Relaxed structures: Rb2Li2ZrTe4

One point defect at a time was put into Rb2Li2ZrTe4: Zr-on-Li antisite (site 2 of 2); Te vacancy. The perfect cell has 36 atoms. Its lattice was held, and the atoms relaxed.

Rb2Li2ZrTe4 (C2), relaxed in HSE06:
{"group": "C2", "cell": {"a": 6.685, "b": 14.794, "c": 6.665, "beta": 90.0}, "sites": [["Li", "2a", 0, 0, 0], ["Li", "2b", 0, 0.5, 0.5], ["Rb", "4c", 0.2499, 0.75, 0.7471], ["Te", "4c", 0.2381, 0.3958, 0.7617], ["Te", "4c", 0.2381, 0.6042, 0.2384], ["Zr", "2a", 0, 0.5, 0]]}

A neutral Zr-on-Li antisite (site 2 of 2) in Rb2Li2ZrTe4 (C2), 36-atom cell, spin-polarized, relaxed in HSE06:
{"group": "C2", "cell": {"a": 14.912, "b": 14.794, "c": 13.369, "beta": 116.63}, "sites": [["Li", "2b", 0, 0.7482, 0.5], ["Li", "4c", 0.0052, 0.25, 0.752], ["Li", "4c", 0.248, 0.7483, 0.3739], ["Li", "4c", 0.2492, 0.7518, 0.8745], ["Rb", "4c", 0.1218, 0.0035, 0.4395], ["Rb", "4c", 0.1231, 0.4923, 0.1865], ["Rb", "4c", 0.1239, 0.4971, 0.6842], ["Rb", "4c", 0.1252, 0.0074, 0.9373], ["Te", "4c", 0.1212, 0.6427, 0.9356], ["Te", "4c", 0.1217, 0.8599, 0.1859], ["Te", "4c", 0.1296, 0.1477, 0.1942], ["Te", "4c", 0.1302, 0.8535, 0.6828], ["Te", "4c", 0.1304, 0.3518, 0.4361], ["Te", "4c", 0.1311, 0.6438, 0.4472], ["Te", "4c", 0.1372, 0.3563, 0.936], ["Te", "4c", 0.1381, 0.1443, 0.7015], ["Zr", "2a", 0, 0.7513, 0], ["Zr", "4c", 0.2411, 0.7508, 0.1208], ["Zr", "4c", 0.2498, 0.2492, 0.3753]]}

A neutral Zr-on-Li antisite (site 2 of 2) in Rb2Li2ZrTe4 (C2), 36-atom cell, spin-polarized, relaxed in PBEsol:
{"group": "C2", "cell": {"a": 14.68, "b": 14.397, "c": 13.152, "beta": 116.61}, "sites": [["Li", "2b", 0, 0.7484, 0.5], ["Li", "4c", 0.0037, 0.25, 0.7513], ["Li", "4c", 0.2479, 0.749, 0.3735], ["Li", "4c", 0.2497, 0.7512, 0.8751], ["Rb", "4c", 0.1209, 0.0036, 0.4391], ["Rb", "4c", 0.1227, 0.4934, 0.187], ["Rb", "4c", 0.1228, 0.497, 0.683], ["Rb", "4c", 0.1246, 0.0063, 0.9369], ["Te", "4c", 0.1216, 0.6399, 0.9344], ["Te", "4c", 0.122, 0.8625, 0.1874], ["Te", "4c", 0.1284, 0.856, 0.6844], ["Te", "4c", 0.1286, 0.1445, 0.1924], ["Te", "4c", 0.1291, 0.6414, 0.4438], ["Te", "4c", 0.1295, 0.3547, 0.4371], ["Te", "4c", 0.1338, 0.3588, 0.9361], ["Te", "4c", 0.1348, 0.142, 0.6979], ["Zr", "2a", 0, 0.7512, 0], ["Zr", "4c", 0.2433, 0.7508, 0.1218], ["Zr", "4c", 0.2496, 0.7491, 0.6244]]}

A neutral Zr-on-Li antisite (site 2 of 2) in Rb2Li2ZrTe4 (C2), 36-atom cell, spin-polarized, relaxed in r2SCAN:
{"group": "C2", "cell": {"a": 14.895, "b": 14.783, "c": 13.349, "beta": 116.62}, "sites": [["Li", "2b", 0, 0.7483, 0.5], ["Li", "4c", 0.005, 0.25, 0.7518], ["Li", "4c", 0.248, 0.7486, 0.3738], ["Li", "4c", 0.2492, 0.7515, 0.8746], ["Rb", "4c", 0.1206, 0.0035, 0.4389], ["Rb", "4c", 0.1223, 0.4925, 0.1863], ["Rb", "4c", 0.1229, 0.497, 0.6834], ["Rb", "4c", 0.1246, 0.0072, 0.9371], ["Te", "4c", 0.1212, 0.6417, 0.9349], ["Te", "4c", 0.1217, 0.8608, 0.1866], ["Te", "4c", 0.1292, 0.1469, 0.1936], ["Te", "4c", 0.1298, 0.8542, 0.6832], ["Te", "4c", 0.13, 0.3528, 0.4364], ["Te", "4c", 0.1306, 0.6431, 0.4463], ["Te", "4c", 0.1366, 0.357, 0.9363], ["Te", "4c", 0.1375, 0.1434, 0.7005], ["Zr", "2a", 0, 0.7513, 0], ["Zr", "4c", 0.2415, 0.7507, 0.121], ["Zr", "4c", 0.2499, 0.2492, 0.3753]]}

A neutral Te vacancy in Rb2Li2ZrTe4 (C2), 36-atom cell, relaxed in HSE06:
35
Lattice="-3.3423 -7.3972 -6.6649 -3.3423 7.3972 -6.6649 13.3692 0 0" pbc="T T T"
Li -6.654 0.058 -13.273
Zr -3.306 0.053 -13.269
Te 1.767 -1.63 -11.777
Te -1.639 1.49 -11.665
Te 4.903 1.512 -11.707
Te -4.86 -1.463 -11.633
Li 3.313 -0.061 -10.016
Li -3.201 0.027 -9.851
Rb 1.856 -3.894 -8.375
Rb 8.339 -3.715 -8.352
Rb 5.032 3.672 -8.398
Te 4.905 -1.576 -8.25
Te 1.692 1.488 -8.327
Te 8.34 1.638 -8.322
Rb -1.683 3.73 -8.34
Te -1.54 -5.715 -8.155
Li -0.155 -0.011 -6.837
Zr 3.266 -0.041 -6.7
Li 6.662 -0.022 -6.653
Li 3.369 7.339 -6.666
Zr 6.698 7.366 -6.663
Zr 9.894 0.317 -6.554
Te 1.606 -1.557 -5.159
Te 8.558 -1.641 -5.195
Te 4.841 1.48 -5.083
Rb 1.639 3.614 -5.112
Rb 5.04 -3.67 -4.968
Te -1.667 1.635 -5.036
Rb 8.382 3.738 -4.968
Rb -1.635 -3.677 -4.891
Li 10.049 -0.009 -3.351
Li 3.194 0.004 -3.33
Te 4.88 -1.507 -1.601
Te 11.696 -1.49 -1.589
Te 8.444 1.499 -1.589

A neutral Te vacancy in Rb2Li2ZrTe4 (C2), 36-atom cell, relaxed in PBEsol:
35
Lattice="-3.2877 -7.1986 -6.5627 -3.2877 7.1986 -6.5627 13.1516 0 -0.0004" pbc="T T T"
Li -6.539 0.046 -13.078
Zr -3.252 0.054 -13.073
Te 1.711 -1.61 -11.567
Te -1.598 1.489 -11.461
Te 4.857 1.517 -11.512
Te -4.797 -1.463 -11.433
Li 3.262 -0.042 -9.858
Li -3.094 -0.036 -9.698
Rb 1.805 -3.768 -8.256
Rb 4.923 3.591 -8.27
Rb 8.211 -3.599 -8.232
Te 1.631 1.496 -8.217
Te 8.193 1.593 -8.218
Rb -1.647 3.633 -8.225
Te -1.542 -5.523 -8.059
Te 4.852 -1.558 -8.145
Li -0.16 -0.079 -6.802
Zr 3.216 -0.023 -6.598
Li 3.315 7.158 -6.565
Zr 6.593 7.17 -6.555
Li 6.544 -0.016 -6.55
Zr 9.732 0.285 -6.45
Te 8.369 -1.616 -5.07
Te 1.555 -1.542 -5.069
Te 4.796 1.491 -4.985
Te -1.606 1.588 -4.951
Rb 1.626 3.535 -4.996
Rb 4.94 -3.568 -4.887
Rb 8.24 3.633 -4.87
Rb -1.619 -3.589 -4.819
Li 3.14 0.003 -3.284
Li 9.894 -0.014 -3.287
Te 4.834 -1.496 -1.603
Te 11.521 -1.507 -1.577
Te 8.298 1.504 -1.586

A neutral Te vacancy in Rb2Li2ZrTe4 (C2), 36-atom cell, relaxed in r2SCAN:
35
Lattice="-3.3372 -7.3913 -6.6579 -3.3372 7.3913 -6.6579 13.3487 0 0" pbc="T T T"
Zr -3.303 0.057 -13.259
Te 1.756 -1.638 -11.757
Te 4.903 1.525 -11.692
Te -4.86 -1.474 -11.619
Te -1.633 1.498 -11.644
Li 3.308 -0.056 -10.004
Li -3.192 0.013 -9.841
Rb 1.85 -3.883 -8.381
Rb 8.32 -3.709 -8.354
Rb 5.012 3.677 -8.399
Te 1.681 1.502 -8.32
Te 8.323 1.639 -8.316
Rb -1.677 3.728 -8.345
Te -1.546 -5.688 -8.154
Te 4.907 -1.585 -8.249
Li -0.155 -0.026 -6.839
Zr 3.265 -0.038 -6.693
Li 3.363 7.336 -6.661
Zr 6.689 7.359 -6.655
Li -3.305 -7.331 -6.605
Li 6.65 -0.024 -6.648
Zr 9.879 0.307 -6.545
Te 1.599 -1.569 -5.151
Te 8.533 -1.649 -5.177
Te 4.849 1.492 -5.074
Rb 1.645 3.623 -5.086
Rb 5.026 -3.667 -4.954
Te -1.654 1.637 -5.031
Rb -1.637 -3.687 -4.87
Rb 8.369 3.734 -4.946
Li 3.185 0.008 -3.329
Li 10.043 -0.014 -3.345
Te 4.879 -1.515 -1.608
Te 11.687 -1.507 -1.588
Te 8.429 1.506 -1.598
